Relaxed surfaces of Ca3SbBO3 (P63/mmc)

Miller indices refer to the conventional cell with roughly a = 5.2 Å, c = 12.9 Å. A slab's termination, or an adsorbate's site, needn't be the most stable one. Unless it was free, the lattice is the bulk crystal's, which may come from another functional.

A (11-28) slab (24 B, 72 Ca, 72 O and 24 Sb atoms), relaxed in r2SCAN+rVV10 with the first 68 atoms held:
192
Lattice="8.8616 0 0 0 24.0943 0 0 0 31.1274" pbc="T T F"
O 2.267 7.38 12.816
O 6.594 19.427 12.816
O 6.698 7.227 12.911
O 2.164 19.275 12.911
Ca 5.908 3.125 13.409
Ca 2.954 15.172 13.409
Sb 4.431 0.194 13.538
Ca 4.431 6.217 13.538
B 7.385 6.217 13.538
O 8.758 6.217 13.538
Sb 4.431 12.241 13.538
O 0.104 18.264 13.538
B 1.477 18.264 13.538
Ca 4.431 18.264 13.538
Ca 5.908 9.309 13.668
Ca 2.954 21.356 13.668
O 6.698 5.207 14.166
O 2.164 17.254 14.166
O 2.267 5.055 14.261
O 6.594 17.102 14.261
Ca 1.477 0.952 14.759
Ca 7.385 12.999 14.759
Ca 0 4.044 14.889
B 2.954 4.044 14.889
O 4.327 4.044 14.889
Sb 0 10.068 14.889
Ca 0 16.092 14.889
O 4.534 16.092 14.889
B 5.908 16.092 14.889
Sb 0 22.115 14.889
Ca 1.477 7.137 15.018
Ca 7.385 19.184 15.018
O 2.267 3.034 15.516
O 6.594 15.081 15.516
O 6.698 2.882 15.611
O 2.164 14.929 15.611
Ca 2.954 10.827 16.109
Ca 5.908 22.874 16.109
Ca 4.431 1.872 16.239
B 7.385 1.872 16.239
O 8.758 1.872 16.239
Sb 4.431 7.895 16.239
O 0.104 13.919 16.239
B 1.477 13.919 16.239
Ca 4.431 13.919 16.239
Sb 4.431 19.942 16.239
Ca 5.908 4.964 16.368
Ca 2.954 17.011 16.368
O 6.698 0.861 16.867
O 2.164 12.909 16.867
O 2.267 0.709 16.961
O 6.594 12.756 16.961
Ca 7.385 8.654 17.46
Ca 1.477 20.701 17.46
Sb 0 5.722 17.589
Ca 0 11.746 17.589
O 4.534 11.746 17.589
B 5.908 11.746 17.589
Sb 0 17.77 17.589
Ca 0 23.793 17.589
B 2.954 23.793 17.589
O 4.327 23.793 17.589
Ca 1.477 2.791 17.718
Ca 7.385 14.838 17.718
O 6.594 10.736 18.217
O 2.267 22.783 18.217
O 2.164 10.583 18.311
O 6.698 22.631 18.311
O 2.576 3.857 7.646
O 6.285 15.905 7.646
B 1.748 2.832 8.038
B 7.113 14.879 8.038
O 2.374 1.565 8.205
Sb 4.265 8.789 8.184
Ca 5.646 11.526 8.151
O 6.488 13.612 8.205
Sb 4.597 20.837 8.184
Ca 3.216 23.573 8.151
Ca 4.435 2.693 8.278
Ca 4.426 14.74 8.278
O 0.437 2.898 8.387
Ca 2.707 5.956 8.392
O 8.424 14.945 8.387
Ca 6.155 18.003 8.392
O 6.608 1.878 8.85
O 2.254 13.925 8.85
B 6.044 0.771 9.444
Ca 0.037 0.868 9.367
Ca 1.506 9.522 9.448
B 2.818 12.818 9.444
Ca 8.825 12.915 9.367
Ca 7.356 21.569 9.448
O 4.655 0.656 9.495
Ca 7.684 3.879 9.537
Sb 8.839 6.752 9.549
O 4.207 12.703 9.495
Ca 1.177 15.926 9.537
Sb 0.022 18.8 9.549
O 2.028 11.816 9.95
O 6.833 23.863 9.95
O 6.734 11.581 10.119
O 2.127 23.628 10.119
Ca 5.917 7.462 10.611
Ca 2.944 19.51 10.611
Sb 4.472 4.482 10.805
O 8.73 10.499 10.805
B 7.368 10.552 10.806
Sb 4.39 16.529 10.805
O 0.131 22.546 10.805
B 1.494 22.6 10.806
Ca 4.384 10.423 10.916
Ca 4.478 22.47 10.916
Ca 3.015 1.517 11.034
Ca 5.847 13.564 11.034
O 6.626 9.608 11.464
O 2.236 21.655 11.464
O 2.282 9.449 11.625
O 6.58 21.496 11.625
Ca 1.478 5.316 12.045
Ca 7.384 17.363 12.045
Sb 0.059 2.345 12.175
B 2.954 8.4 12.222
O 4.326 8.386 12.222
Ca 8.821 8.354 12.207
Sb 8.802 14.393 12.175
Ca 0.041 20.401 12.207
O 4.535 20.433 12.222
B 5.907 20.447 12.222
Ca 1.398 11.506 12.261
Ca 7.464 23.553 12.261
Ca 3.033 6.457 18.867
O 0.104 9.577 18.905
B 1.477 9.563 18.905
Ca 4.471 9.609 18.92
Ca 5.829 18.504 18.867
B 7.385 21.61 18.905
O 8.757 21.624 18.905
Ca 4.39 21.656 18.92
Sb 4.49 3.571 18.953
Sb 4.371 15.618 18.953
Ca 5.909 0.6 19.083
Ca 2.953 12.647 19.083
O 2.149 8.514 19.503
O 6.712 20.561 19.503
O 6.667 8.355 19.664
O 2.195 20.402 19.664
Ca 7.445 4.399 20.094
Ca 1.416 16.446 20.094
Ca 0.047 7.54 20.212
Ca 8.814 19.588 20.212
Sb 0.041 1.434 20.323
B 5.925 7.411 20.321
O 4.562 7.464 20.322
Sb 8.82 13.481 20.323
B 2.937 19.458 20.321
O 4.299 19.511 20.322
Ca 7.375 10.501 20.516
Ca 1.486 22.548 20.516
O 6.558 6.382 21.008
O 2.303 18.429 21.008
O 2.402 6.147 21.177
O 6.459 18.194 21.177
Ca 3.253 2.037 21.59
O 0.224 5.26 21.632
Sb 4.453 11.211 21.579
Ca 5.608 14.084 21.59
O 8.638 17.307 21.632
Sb 4.408 23.258 21.579
B 1.613 5.145 21.683
Ca 2.925 8.442 21.68
B 7.248 17.192 21.683
Ca 5.937 20.489 21.68
Ca 4.468 5.048 21.761
Ca 4.394 17.095 21.761
O 2.177 4.038 22.277
O 6.685 16.085 22.277
O 4.868 3.018 22.74
Ca 1.724 12.007 22.735
O 3.994 15.065 22.74
Ca 7.138 24.054 22.735
Ca 0.005 3.223 22.849
Ca 8.857 15.271 22.849
O 6.805 4.351 22.922
Sb 0.166 9.174 22.944
O 2.057 16.399 22.922
Sb 8.695 21.221 22.944
Ca 7.647 6.438 22.976
Ca 1.215 18.485 22.976
B 6.179 3.084 23.089
B 2.683 15.131 23.089
O 7.007 2.059 23.481
O 1.854 14.106 23.481
